Relaxed point defects in GaN (P63mc)

Each is one defect in a periodic cell, named by the atoms that it adds and removes. Nearby atoms may have rearranged, and its site needn't be the most stable one. Unless it was free, the lattice is the bulk crystal's, which may come from another functional.

One interstitial N atom (Ga36N37, charge +2, atomic moments summing to 0.7 μB), loosely relaxed in r2SCAN:
73
Lattice="9.5494 0 0 4.7747 8.27 0 0 0 10.3668" pbc="T T T"
N 9.925 1.504 1.57
N 3.233 1.831 1.919
N 6.313 1.839 1.925
N 4.773 4.591 1.944
N 7.945 4.588 1.935
N 11.147 4.566 1.946
N 6.388 7.301 1.922
N 9.564 7.326 1.942
N 12.741 7.345 1.94
N 9.123 2.075 2.274
Ga 4.78 0.895 2.58
Ga 3.201 3.662 2.595
Ga 6.346 3.669 2.594
Ga 4.777 6.414 2.594
Ga 7.983 6.415 2.587
Ga 11.16 6.409 2.58
Ga 1.907 0.745 2.67
Ga 7.648 0.775 2.711
Ga 9.547 3.973 2.754
N 1.612 0.908 4.531
N 4.791 0.905 4.525
N 3.198 3.668 4.535
N 6.38 3.669 4.536
N 4.79 6.422 4.533
N 7.975 6.424 4.527
N 11.16 6.423 4.527
N 7.952 0.9 4.579
N 9.566 3.708 4.62
Ga 3.222 1.846 5.186
Ga 9.564 1.837 5.172
Ga 6.349 1.852 5.204
Ga 4.788 4.586 5.185
Ga 7.937 4.605 5.216
Ga 11.191 4.606 5.214
Ga 6.378 7.315 5.183
Ga 9.568 7.341 5.185
Ga 12.752 7.308 5.199
N 3.217 1.826 7.112
N 6.369 1.828 7.129
N 9.569 1.81 7.13
N 4.789 4.574 7.131
N 7.96 4.578 7.143
N 11.17 4.581 7.142
N 6.385 7.306 7.111
N 9.568 7.327 7.126
N 12.747 7.314 7.128
Ga 1.653 0.869 7.677
Ga 7.939 0.879 7.704
Ga 9.567 3.684 7.713
Ga 4.791 0.89 7.763
Ga 3.206 3.657 7.774
Ga 6.371 3.66 7.779
Ga 4.79 6.405 7.77
Ga 7.982 6.413 7.769
Ga 11.153 6.413 7.778
N 1.679 0.86 9.623
N 4.805 0.89 9.709
N 7.958 0.887 9.676
N 9.573 3.648 9.695
N 3.202 3.654 9.726
N 6.383 3.658 9.729
N 4.795 6.417 9.723
N 7.99 6.4 9.717
N 11.164 6.405 9.728
Ga 9.603 1.77 9.904
Ga 3.225 1.817 10.322
Ga 6.378 1.823 10.332
Ga 7.976 4.566 10.334
Ga 11.162 4.567 10.345
Ga 6.398 7.314 10.317
Ga 9.574 7.328 10.347
Ga 12.752 7.329 10.34
Ga 4.789 4.58 10.36

One interstitial N atom (Ga36N37, charge -2, atomic moments summing to 0.8 μB), loosely relaxed in r2SCAN:
73
Lattice="9.5494 0 0 4.7747 8.27 0 0 0 10.3668" pbc="T T T"
Ga 7.979 4.598 0.005
Ga 11.137 4.589 0.004
Ga 9.55 7.346 0.005
Ga 12.784 7.37 0.015
Ga 9.531 1.712 0.104
Ga 6.273 7.372 0.087
N 14.221 8.166 1.128
N 3.235 1.873 1.949
N 6.42 1.852 1.934
N 4.807 4.655 1.93
N 7.993 4.614 1.962
N 11.159 4.607 1.954
N 9.569 7.365 1.952
N 9.631 2.052 2.078
N 6.621 7.328 2.069
N 12.506 7.255 2.054
Ga 8.082 0.879 2.494
Ga 4.801 6.59 2.471
Ga 1.605 0.927 2.566
Ga 4.823 0.925 2.565
Ga 3.213 3.721 2.564
Ga 6.397 3.704 2.559
Ga 9.581 3.774 2.66
Ga 8.069 6.408 2.659
Ga 11.043 6.38 2.655
N 1.627 0.94 4.546
N 4.803 0.922 4.528
N 7.995 0.931 4.504
N 3.2 3.7 4.527
N 6.398 3.696 4.52
N 4.802 6.466 4.49
N 9.57 3.722 4.608
N 8.009 6.425 4.606
N 11.13 6.425 4.598
Ga 6.402 1.849 5.131
Ga 4.801 4.626 5.123
Ga 6.393 7.367 5.145
Ga 12.752 7.363 5.124
Ga 3.214 1.857 5.158
Ga 9.576 1.853 5.15
Ga 7.974 4.603 5.234
Ga 11.168 4.601 5.232
Ga 9.57 7.371 5.23
N 3.197 1.841 7.111
N 6.362 1.847 7.081
N 9.56 1.838 7.107
N 4.785 4.575 7.073
N 12.734 7.347 7.082
N 6.379 7.352 7.102
N 7.968 4.592 7.173
N 11.151 4.587 7.17
N 9.554 7.357 7.168
Ga 7.954 0.922 7.726
Ga 4.781 6.417 7.714
Ga 1.599 0.917 7.767
Ga 4.786 0.93 7.775
Ga 3.203 3.673 7.774
Ga 6.367 3.672 7.769
Ga 9.557 3.65 7.82
Ga 7.947 6.441 7.813
Ga 11.16 6.438 7.79
N 7.888 0.946 9.622
N 4.773 6.343 9.603
N 1.636 0.933 9.689
N 4.776 0.922 9.722
N 3.188 3.668 9.721
N 6.377 3.676 9.717
N 7.94 6.444 9.748
N 11.146 6.429 9.725
N 9.556 3.633 9.755
Ga 6.372 1.84 10.347
Ga 4.782 4.593 10.342
Ga 3.187 1.836 10.364

One interstitial Ga atom (Ga37N36, charge +3), loosely relaxed in r2SCAN:
73
Lattice="9.5494 0 0 4.7747 8.27 0 0 0 10.3668" pbc="T T T"
Ga 3.206 1.849 0.014
Ga 6.359 1.848 0.015
Ga 4.781 4.579 0.015
Ga 7.951 4.589 0
Ga 11.158 4.59 0.001
Ga 9.555 7.365 0
Ga 14.319 8.266 1.048
N 9.552 1.762 1.921
N 7.952 4.588 1.941
N 11.148 4.588 1.943
N 6.304 7.386 1.92
N 9.551 7.355 1.943
N 12.794 7.383 1.926
N 3.205 1.847 1.957
N 6.346 1.849 1.957
N 4.777 4.565 1.957
Ga 4.776 0.923 2.616
Ga 3.19 3.67 2.616
Ga 6.362 3.67 2.618
Ga 9.55 3.695 2.59
Ga 7.979 6.418 2.59
Ga 11.122 6.418 2.593
Ga 1.712 0.985 2.727
Ga 7.836 0.985 2.73
Ga 4.776 6.289 2.73
N 9.557 3.664 4.519
N 7.953 6.442 4.519
N 11.161 6.442 4.521
N 1.605 0.925 4.61
N 4.782 0.931 4.552
N 7.958 0.925 4.612
N 3.199 3.673 4.552
N 6.365 3.673 4.554
N 4.782 6.425 4.612
Ga 3.211 1.852 5.227
Ga 6.352 1.852 5.229
Ga 9.557 1.852 5.214
Ga 4.781 4.572 5.23
Ga 7.956 4.592 5.153
Ga 11.157 4.591 5.154
Ga 6.383 7.348 5.214
Ga 12.731 7.348 5.216
Ga 9.556 7.365 5.153
N 7.952 4.587 7.096
N 11.151 4.586 7.096
N 9.551 7.359 7.096
N 3.189 1.837 7.17
N 6.367 1.837 7.174
N 9.552 1.844 7.167
N 4.777 4.59 7.174
N 6.375 7.345 7.167
N 12.728 7.345 7.17
Ga 1.599 0.92 7.748
Ga 9.551 3.712 7.702
Ga 7.993 6.411 7.702
Ga 11.11 6.411 7.702
Ga 4.777 0.91 7.78
Ga 7.958 0.919 7.751
Ga 3.179 3.677 7.78
Ga 6.375 3.677 7.78
Ga 4.778 6.427 7.753
N 4.783 0.914 9.736
N 3.185 3.681 9.736
N 6.377 3.679 9.736
N 9.553 3.777 9.665
N 8.048 6.382 9.665
N 11.064 6.385 9.664
N 1.571 0.905 9.761
N 8.002 0.9 9.772
N 4.783 6.475 9.771
Ga 9.563 2.029 10.179
Ga 6.54 7.264 10.18
Ga 12.573 7.257 10.178

One interstitial Ga atom (Ga37N36, charge +1), loosely relaxed in r2SCAN:
73
Lattice="9.5494 0 0 4.7747 8.27 0 0 0 10.3668" pbc="T T T"
Ga 7.959 4.594 0
Ga 11.15 4.595 0
Ga 9.555 7.355 0
Ga 0.007 0.013 1.241
N 3.21 1.85 1.935
N 6.345 1.85 1.935
N 4.778 4.565 1.935
N 7.963 4.594 1.949
N 9.553 7.344 1.949
N 11.14 4.595 1.95
N 6.383 7.345 2.047
N 12.727 7.345 2.042
N 9.554 1.852 2.058
Ga 4.777 0.909 2.582
Ga 3.18 3.678 2.583
Ga 6.374 3.677 2.583
Ga 9.552 3.711 2.624
Ga 7.993 6.413 2.623
Ga 11.115 6.413 2.622
Ga 1.728 0.993 2.737
Ga 7.827 0.993 2.736
Ga 4.778 6.281 2.731
N 4.781 0.915 4.524
N 3.186 3.68 4.525
N 6.376 3.679 4.525
N 1.616 0.93 4.621
N 7.948 0.931 4.621
N 9.556 3.691 4.565
N 4.783 6.415 4.617
N 7.975 6.427 4.561
N 11.138 6.428 4.562
Ga 3.227 1.86 5.201
Ga 6.337 1.86 5.201
Ga 9.557 1.862 5.197
Ga 4.781 4.556 5.2
Ga 7.958 4.594 5.194
Ga 11.152 4.594 5.195
Ga 6.393 7.342 5.197
Ga 12.722 7.342 5.196
Ga 9.556 7.359 5.195
N 9.551 1.846 7.131
N 3.214 1.851 7.12
N 6.339 1.852 7.12
N 4.777 4.557 7.118
N 7.953 4.589 7.136
N 11.149 4.588 7.137
N 6.378 7.341 7.13
N 12.725 7.341 7.13
N 9.551 7.356 7.138
Ga 1.618 0.93 7.695
Ga 7.933 0.93 7.694
Ga 4.777 6.398 7.695
Ga 4.777 0.919 7.784
Ga 3.186 3.671 7.783
Ga 6.367 3.672 7.783
Ga 9.551 3.687 7.752
Ga 7.971 6.423 7.754
Ga 11.131 6.424 7.755
N 1.67 0.963 9.619
N 7.889 0.961 9.616
N 4.78 6.344 9.615
N 4.781 0.913 9.733
N 3.182 3.68 9.731
N 6.378 3.679 9.732
N 9.554 3.705 9.711
N 7.984 6.42 9.712
N 11.127 6.422 9.713
Ga 9.555 1.871 10.174
Ga 6.394 7.336 10.183
Ga 12.717 7.336 10.183
Ga 3.204 1.848 10.341
Ga 6.358 1.846 10.341
Ga 4.78 4.577 10.341

One interstitial Ga atom (Ga37N36, charge +2, atomic moments summing to 0.8 μB), loosely relaxed in r2SCAN:
73
Lattice="9.5494 0 0 4.7747 8.27 0 0 0 10.3668" pbc="T T T"
Ga 0.005 0.005 1.208
N 3.21 1.849 1.943
N 6.343 1.851 1.944
N 4.778 4.562 1.942
N 7.957 4.591 1.944
N 11.146 4.592 1.944
N 9.553 7.35 1.944
N 9.553 1.814 1.995
N 6.348 7.362 1.99
N 12.76 7.363 1.99
Ga 4.776 0.915 2.596
Ga 3.185 3.673 2.597
Ga 6.369 3.674 2.598
Ga 9.552 3.706 2.604
Ga 7.988 6.415 2.603
Ga 11.118 6.416 2.604
Ga 1.732 0.996 2.74
Ga 7.822 0.997 2.74
Ga 4.778 6.271 2.737
N 4.781 0.922 4.536
N 3.191 3.677 4.536
N 6.372 3.677 4.537
N 9.556 3.679 4.539
N 7.965 6.434 4.538
N 11.149 6.435 4.538
N 1.61 0.928 4.619
N 7.952 0.929 4.619
N 4.783 6.419 4.617
Ga 3.22 1.857 5.214
Ga 6.342 1.857 5.214
Ga 9.556 1.86 5.206
Ga 4.781 4.561 5.213
Ga 7.958 4.593 5.176
Ga 11.154 4.594 5.176
Ga 6.39 7.343 5.206
Ga 12.725 7.344 5.206
Ga 9.557 7.36 5.176
N 3.201 1.844 7.142
N 6.351 1.845 7.142
N 9.551 1.845 7.148
N 4.777 4.571 7.141
N 7.953 4.589 7.118
N 11.15 4.589 7.118
N 6.377 7.343 7.147
N 12.727 7.344 7.147
N 9.551 7.356 7.118
Ga 1.609 0.925 7.723
Ga 7.943 0.926 7.722
Ga 9.551 3.699 7.731
Ga 4.778 6.41 7.72
Ga 7.982 6.418 7.733
Ga 11.122 6.418 7.733
Ga 4.776 0.914 7.781
Ga 3.183 3.674 7.78
Ga 6.37 3.674 7.78
N 1.632 0.941 9.684
N 4.78 0.914 9.732
N 7.927 0.942 9.682
N 3.182 3.68 9.731
N 6.378 3.679 9.732
N 9.554 3.732 9.693
N 4.781 6.387 9.679
N 8.008 6.406 9.694
N 11.106 6.41 9.694
Ga 9.555 1.935 10.174
Ga 6.451 7.304 10.176
Ga 12.662 7.305 10.176
Ga 3.206 1.849 10.356
Ga 6.354 1.849 10.357
Ga 4.78 4.573 10.356
Ga 7.956 4.592 10.364
Ga 11.154 4.594 10.364
Ga 9.556 7.359 10.364

N in place of one Ga atom (Ga35N37, charge +2), loosely relaxed in r2SCAN:
72
Lattice="9.5494 0 0 4.7747 8.27 0 0 0 10.3668" pbc="T T T"
Ga 3.179 1.9 0.03
Ga 6.388 1.901 0.029
Ga 4.783 4.597 0.018
Ga 7.922 4.559 0.032
Ga 11.197 4.56 0.032
Ga 6.32 7.336 0.031
Ga 12.8 7.337 0.03
Ga 9.561 7.357 0.025
N 9.556 1.84 1.559
N 3.195 1.846 1.952
N 6.362 1.847 1.951
N 4.777 4.592 1.968
N 7.948 4.596 1.952
N 11.156 4.597 1.952
N 6.365 7.337 1.952
N 9.553 7.35 1.969
N 12.741 7.338 1.952
Ga 1.616 0.905 2.508
Ga 7.939 0.906 2.508
Ga 9.552 3.7 2.508
Ga 4.778 0.913 2.613
Ga 3.191 3.678 2.626
Ga 6.362 3.679 2.625
Ga 4.778 6.423 2.625
Ga 7.965 6.434 2.614
Ga 11.14 6.435 2.613
N 1.584 0.927 4.467
N 7.977 0.928 4.467
N 9.555 3.662 4.466
N 4.782 0.925 4.563
N 3.186 3.675 4.569
N 6.376 3.677 4.569
N 4.782 6.438 4.569
N 7.962 6.433 4.564
N 11.152 6.433 4.564
Ga 9.555 1.84 5.117
Ga 3.176 1.833 5.181
Ga 6.386 1.835 5.182
Ga 4.78 4.596 5.193
Ga 7.976 4.589 5.182
Ga 11.135 4.589 5.181
Ga 6.372 7.367 5.182
Ga 9.556 7.354 5.193
Ga 12.741 7.367 5.182
N 9.552 1.835 7.055
N 4.777 4.592 7.139
N 9.553 7.349 7.145
N 3.162 1.822 7.166
N 6.393 1.823 7.167
N 7.985 4.578 7.167
N 11.12 4.579 7.167
N 6.369 7.377 7.167
N 12.736 7.376 7.167
Ga 4.778 0.91 7.772
Ga 8.017 0.95 7.765
Ga 1.537 0.951 7.766
Ga 9.553 3.605 7.765
Ga 3.188 3.675 7.76
Ga 6.365 3.677 7.762
Ga 4.778 6.426 7.763
Ga 7.967 6.434 7.77
Ga 11.138 6.434 7.771
N 4.785 0.929 9.738
N 3.202 3.685 9.712
N 6.364 3.688 9.714
N 4.786 6.421 9.715
N 7.964 6.432 9.738
N 11.157 6.433 9.738
N 1.289 1.107 9.836
N 8.271 1.1 9.837
N 9.561 3.303 9.84
N 9.556 1.846 10.359

N in place of one Ga atom (Ga35N37, charge -2), loosely relaxed in r2SCAN:
72
Lattice="9.5494 0 0 4.7747 8.27 0 0 0 10.3668" pbc="T T T"
Ga 7.941 4.491 0.002
Ga 4.739 4.628 0.005
Ga 9.571 7.332 0.001
N 8.826 2.273 0.068
N 3.208 1.829 1.931
N 6.367 1.841 1.946
N 11.128 4.575 1.919
N 6.389 7.334 1.936
N 12.743 7.378 1.919
N 4.766 4.604 1.961
N 7.962 4.588 1.955
N 9.563 7.343 1.959
Ga 1.639 0.893 2.594
Ga 4.788 0.917 2.582
Ga 7.958 0.934 2.607
Ga 3.172 3.657 2.575
Ga 6.372 3.674 2.585
Ga 9.543 3.668 2.613
Ga 7.968 6.417 2.581
Ga 11.163 6.421 2.559
Ga 4.785 6.458 2.577
N 9.586 1.815 2.674
N 4.798 0.914 4.535
N 3.187 3.674 4.535
N 6.37 3.68 4.541
N 4.782 6.447 4.538
N 7.977 6.422 4.534
N 11.164 6.428 4.529
N 1.725 0.853 4.577
N 7.887 0.878 4.587
N 9.564 3.77 4.592
Ga 9.593 1.82 4.898
Ga 3.221 1.83 5.2
Ga 6.367 1.837 5.195
Ga 4.775 4.604 5.163
Ga 7.966 4.601 5.194
Ga 11.152 4.606 5.202
Ga 6.401 7.337 5.201
Ga 9.564 7.347 5.172
Ga 12.733 7.355 5.205
N 9.607 1.798 6.973
N 3.229 1.845 7.133
N 6.371 1.849 7.137
N 4.763 4.605 7.115
N 7.952 4.577 7.135
N 6.388 7.307 7.134
N 9.562 7.34 7.133
N 11.147 4.592 7.162
N 12.737 7.357 7.168
Ga 8.032 0.979 7.709
Ga 9.547 3.58 7.698
Ga 1.61 0.909 7.779
Ga 4.796 0.911 7.798
Ga 3.192 3.664 7.781
Ga 6.349 3.685 7.77
Ga 4.791 6.436 7.781
Ga 7.975 6.407 7.806
Ga 11.15 6.428 7.805
N 1.752 0.83 9.644
N 9.439 3.493 9.644
N 4.846 0.898 9.739
N 8.038 1.171 9.664
N 3.194 3.661 9.725
N 6.294 3.718 9.705
N 8.011 6.36 9.747
N 11.184 6.415 9.749
N 4.797 6.452 9.725
Ga 3.179 1.792 10.33
Ga 11.095 4.472 10.33
Ga 6.415 7.38 10.335
Ga 12.817 7.476 10.331
Ga 6.398 1.904 10.363

N in place of one Ga atom (Ga35N37, charge -4), loosely relaxed in r2SCAN:
72
Lattice="9.5494 0 0 4.7747 8.27 0 0 0 10.3668" pbc="T T T"
Ga 6.282 1.833 0.039
Ga 8.105 3.952 0.052
N 8.366 1.844 0.365
N 3.167 1.842 1.936
N 11.174 4.647 1.936
N 6.374 7.342 1.946
N 12.756 7.395 1.893
N 6.201 1.844 2.011
N 7.968 4.508 1.963
N 4.78 4.628 1.953
N 9.539 7.332 1.951
Ga 8.045 1.09 2.184
Ga 7.951 6.369 2.522
Ga 1.636 0.895 2.619
Ga 4.712 0.892 2.628
Ga 3.188 3.675 2.56
Ga 6.345 3.653 2.605
Ga 4.767 6.48 2.577
Ga 11.177 6.496 2.563
N 9.647 1.895 2.745
Ga 9.608 3.738 2.654
N 7.886 0.906 4.516
N 3.198 3.672 4.518
N 4.774 6.448 4.538
N 7.962 6.416 4.503
N 11.163 6.466 4.521
N 1.713 0.847 4.604
N 4.758 0.898 4.576
N 6.358 3.681 4.551
N 9.577 3.82 4.62
Ga 9.554 1.836 4.865
Ga 3.199 1.837 5.225
Ga 6.375 1.812 5.164
Ga 4.775 4.608 5.175
Ga 7.952 4.609 5.199
Ga 11.186 4.645 5.181
Ga 6.399 7.33 5.213
Ga 9.543 7.33 5.189
Ga 12.734 7.418 5.176
N 9.583 1.85 6.992
N 6.346 1.829 7.117
N 4.775 4.605 7.119
N 7.933 4.582 7.114
N 11.22 4.628 7.093
N 6.388 7.317 7.142
N 9.539 7.323 7.143
N 12.74 7.367 7.139
N 3.203 1.854 7.151
Ga 8.024 0.985 7.735
Ga 9.598 3.665 7.695
Ga 1.561 0.929 7.798
Ga 4.772 0.903 7.81
Ga 3.197 3.678 7.796
Ga 6.361 3.661 7.759
Ga 4.785 6.447 7.77
Ga 11.149 6.433 7.8
Ga 7.959 6.371 7.89
N 9.666 4.045 9.479
N 7.802 0.896 9.646
N 1.653 0.859 9.662
N 4.727 0.89 9.744
N 6.307 3.638 9.678
N 3.226 3.687 9.741
N 4.794 6.434 9.714
N 11.187 6.484 9.732
N 7.937 6.352 9.792
Ga 3.093 1.809 10.329
Ga 11.163 4.615 10.326
Ga 9.505 7.29 10.335
Ga 6.409 7.385 10.324
Ga 12.77 7.391 10.309
Ga 4.814 4.615 10.358

N in place of one Ga atom (Ga35N37, charge +1, atomic moments summing to 0.8 μB), loosely relaxed in r2SCAN:
72
Lattice="9.5494 0 0 4.7747 8.27 0 0 0 10.3668" pbc="T T T"
Ga 3.207 1.915 0.041
Ga 7.94 4.526 0.038
Ga 4.819 4.618 0.007
Ga 11.221 4.575 0.04
Ga 9.535 7.341 0.009
Ga 6.3 7.37 0.036
N 9.835 2.004 0.119
N 9.683 1.914 1.589
N 6.377 1.854 1.925
N 12.755 7.345 1.924
N 3.234 1.869 1.97
N 4.807 4.609 1.96
N 7.978 4.597 1.961
N 11.196 4.617 1.969
N 6.381 7.364 1.96
N 9.559 7.354 1.96
Ga 7.98 0.928 2.441
Ga 1.66 0.928 2.545
Ga 9.594 3.727 2.545
Ga 4.807 0.917 2.603
Ga 3.227 3.698 2.631
Ga 6.382 3.675 2.604
Ga 4.786 6.441 2.604
Ga 7.972 6.439 2.611
Ga 11.158 6.457 2.602
N 7.989 0.935 4.429
N 1.588 0.937 4.496
N 4.777 0.92 4.55
N 9.565 3.661 4.496
N 11.144 6.431 4.549
N 3.201 3.684 4.574
N 6.387 3.684 4.551
N 4.794 6.443 4.551
N 7.959 6.431 4.568
Ga 6.385 1.835 5.148
Ga 12.741 7.366 5.147
Ga 3.182 1.841 5.19
Ga 9.545 1.834 5.157
Ga 4.797 4.606 5.193
Ga 7.983 4.586 5.198
Ga 11.145 4.59 5.19
Ga 6.373 7.374 5.197
Ga 9.556 7.353 5.194
N 6.337 1.825 7.1
N 9.493 1.801 7.106
N 4.784 4.596 7.138
N 9.533 7.338 7.142
N 12.71 7.327 7.099
N 3.135 1.828 7.164
N 7.988 4.566 7.186
N 11.111 4.552 7.164
N 6.359 7.387 7.186
Ga 4.749 0.907 7.764
Ga 7.905 0.885 7.79
Ga 1.513 0.966 7.811
Ga 9.554 3.578 7.808
Ga 3.194 3.679 7.768
Ga 6.363 3.652 7.764
Ga 4.755 6.436 7.763
Ga 7.95 6.425 7.793
Ga 11.121 6.412 7.764
N 7.818 0.834 9.677
N 4.689 0.903 9.721
N 3.236 3.705 9.72
N 6.376 3.654 9.716
N 4.765 6.447 9.715
N 11.087 6.364 9.72
N 7.929 6.413 9.755
N 1.376 1.195 9.908
N 9.679 3.345 9.908
Ga 6.346 1.809 10.334
Ga 12.701 7.344 10.334

N in place of one Ga atom (Ga35N37, charge -1, atomic moments summing to 0.8 μB), loosely relaxed in r2SCAN:
72
Lattice="9.5494 0 0 4.7747 8.27 0 0 0 10.3668" pbc="T T T"
Ga 6.373 1.905 0.007
Ga 4.724 4.634 0.016
Ga 7.913 4.563 0.007
Ga 9.573 7.343 0.009
N 3.207 1.832 1.929
N 6.376 1.847 1.946
N 7.958 4.58 1.949
N 11.12 4.58 1.93
N 6.383 7.333 1.935
N 12.734 7.378 1.929
N 4.757 4.607 1.964
N 9.557 7.347 1.959
Ga 1.629 0.899 2.589
Ga 4.786 0.921 2.586
Ga 7.952 0.926 2.632
N 9.571 1.823 2.616
Ga 3.167 3.658 2.584
Ga 6.359 3.68 2.595
Ga 9.543 3.677 2.634
Ga 7.962 6.421 2.586
Ga 11.153 6.425 2.573
Ga 4.78 6.458 2.586
N 4.796 0.919 4.536
N 3.18 3.679 4.541
N 6.364 3.684 4.546
N 4.775 6.447 4.543
N 7.971 6.423 4.535
N 11.16 6.428 4.538
N 1.71 0.861 4.568
N 7.89 0.882 4.6
N 9.557 3.765 4.601
Ga 9.589 1.822 4.907
Ga 3.215 1.833 5.193
Ga 6.362 1.844 5.198
Ga 4.769 4.606 5.172
Ga 7.958 4.605 5.197
Ga 11.147 4.607 5.209
Ga 6.391 7.341 5.192
Ga 9.56 7.351 5.169
Ga 12.729 7.354 5.21
N 9.608 1.796 6.98
N 3.227 1.845 7.128
N 6.369 1.855 7.147
N 4.758 4.606 7.128
N 7.949 4.581 7.146
N 6.383 7.31 7.127
N 9.56 7.344 7.13
N 11.134 4.589 7.178
N 12.732 7.361 7.18
Ga 8.025 0.981 7.682
Ga 9.534 3.579 7.674
Ga 1.617 0.904 7.76
Ga 4.792 0.912 7.784
Ga 3.185 3.662 7.778
Ga 6.345 3.69 7.775
Ga 4.788 6.439 7.778
Ga 7.972 6.42 7.784
Ga 11.142 6.431 7.802
N 1.771 0.822 9.63
N 4.865 0.903 9.731
N 8.099 1.219 9.673
N 9.386 3.404 9.666
N 3.173 3.661 9.726
N 6.301 3.723 9.726
N 8.019 6.372 9.732
N 4.788 6.463 9.726
N 11.174 6.417 9.751
Ga 3.186 1.797 10.337
N 9.164 2.073 10.261
Ga 6.407 7.381 10.342
Ga 11.1 4.49 10.358
Ga 12.804 7.453 10.356

N in place of one Ga atom (Ga35N37, charge -3, atomic moments summing to 0.7 μB), loosely relaxed in r2SCAN:
72
Lattice="9.5494 0 0 4.7747 8.27 0 0 0 10.3668" pbc="T T T"
Ga 4.786 4.595 0.004
Ga 6.31 1.934 0.053
N 8.233 1.607 0.317
N 3.192 1.84 1.935
N 7.958 4.582 1.942
N 11.159 4.62 1.935
N 6.375 7.35 1.943
N 12.744 7.326 1.907
N 6.262 1.873 2.01
N 4.778 4.611 1.96
N 9.553 7.351 1.957
Ga 8.022 0.991 2.296
Ga 1.638 0.909 2.606
Ga 4.748 0.915 2.619
Ga 3.178 3.671 2.571
Ga 6.369 3.687 2.61
Ga 9.574 3.723 2.606
Ga 7.956 6.418 2.566
Ga 4.78 6.458 2.584
Ga 11.163 6.451 2.58
N 9.627 1.882 2.669
N 7.893 0.891 4.494
N 3.194 3.677 4.53
N 4.783 6.445 4.539
N 7.967 6.436 4.525
N 11.156 6.449 4.535
N 1.705 0.865 4.589
N 4.773 0.917 4.565
N 6.373 3.695 4.557
N 9.563 3.807 4.588
Ga 9.559 1.846 4.86
Ga 3.202 1.841 5.218
Ga 6.386 1.828 5.153
Ga 4.775 4.606 5.174
Ga 7.968 4.62 5.205
Ga 11.164 4.622 5.194
Ga 6.392 7.348 5.204
Ga 9.554 7.351 5.184
Ga 12.735 7.395 5.169
N 9.572 1.854 6.992
N 6.362 1.851 7.112
N 4.773 4.601 7.117
N 7.946 4.605 7.132
N 11.184 4.61 7.12
N 6.375 7.335 7.137
N 9.552 7.349 7.14
N 12.74 7.36 7.132
N 3.208 1.856 7.151
Ga 8.015 0.972 7.709
Ga 1.563 0.943 7.796
Ga 4.79 0.925 7.794
Ga 3.192 3.681 7.793
Ga 6.366 3.682 7.757
Ga 9.571 3.654 7.765
Ga 4.784 6.439 7.767
Ga 7.959 6.424 7.82
Ga 11.15 6.43 7.782
N 7.905 0.728 9.631
N 9.587 3.801 9.62
N 1.678 0.861 9.671
N 4.805 0.922 9.738
N 3.21 3.678 9.738
N 6.344 3.707 9.69
N 4.816 6.394 9.71
N 11.149 6.413 9.719
N 7.971 6.408 9.755
Ga 3.13 1.811 10.335
Ga 8.024 4.494 10.333
Ga 11.11 4.547 10.331
Ga 12.76 7.243 10.334
Ga 6.381 7.395 10.336
Ga 9.56 7.34 10.357

Ga in place of one N atom (Ga37N35, charge +2), loosely relaxed in r2SCAN:
72
Lattice="9.5494 0 0 4.7747 8.27 0 0 0 10.3668" pbc="T T T"
Ga 4.772 4.585 0.014
Ga 11.162 4.575 0.038
Ga 9.566 7.345 0.013
Ga 12.741 7.324 0.009
Ga 7.943 4.587 0.051
Ga 9.605 2.202 1.484
N 3.211 1.859 1.939
N 6.366 7.322 1.934
N 6.357 1.889 1.95
N 4.728 4.61 1.96
N 11.098 4.6 2.001
N 7.854 4.728 1.987
N 9.558 7.376 1.964
N 12.734 7.395 1.97
Ga 1.719 0.82 2.566
Ga 4.783 0.927 2.597
Ga 3.16 3.695 2.621
Ga 6.328 3.735 2.621
Ga 4.769 6.435 2.594
Ga 7.955 6.505 2.625
Ga 11.129 6.457 2.624
Ga 7.775 0.883 2.722
Ga 9.394 3.981 2.848
N 1.58 0.939 4.516
N 4.787 0.931 4.532
N 4.769 6.437 4.533
N 7.956 0.937 4.612
N 3.171 3.703 4.558
N 6.362 3.706 4.567
N 11.142 6.448 4.565
N 7.972 6.457 4.565
N 9.532 3.747 4.721
Ga 3.207 1.868 5.146
Ga 6.356 7.337 5.149
Ga 6.337 1.884 5.204
Ga 9.558 1.868 5.204
Ga 4.765 4.609 5.204
Ga 12.741 7.332 5.196
Ga 9.557 7.372 5.21
Ga 7.907 4.646 5.275
Ga 11.167 4.631 5.254
N 3.231 1.849 7.08
N 6.352 1.852 7.135
N 6.377 7.277 7.081
N 12.729 7.304 7.132
N 9.572 1.792 7.231
N 4.771 4.583 7.153
N 7.949 4.58 7.212
N 11.142 4.583 7.203
N 9.557 7.344 7.157
Ga 1.728 0.825 7.612
Ga 7.878 0.858 7.684
Ga 4.785 0.91 7.783
Ga 3.193 3.661 7.794
Ga 6.349 3.673 7.817
Ga 9.546 3.687 7.764
Ga 4.779 6.413 7.781
Ga 7.972 6.423 7.802
Ga 11.138 6.422 7.817
N 1.801 0.772 9.542
Ga 9.673 1.586 9.623
N 4.824 0.905 9.731
N 7.927 0.858 9.66
N 3.184 3.654 9.745
N 4.787 6.426 9.734
N 8.005 6.387 9.741
N 6.371 3.672 9.759
N 11.148 6.398 9.766
N 9.554 3.55 9.881
Ga 3.232 1.817 10.342
Ga 6.389 1.841 10.356
Ga 6.407 7.291 10.355
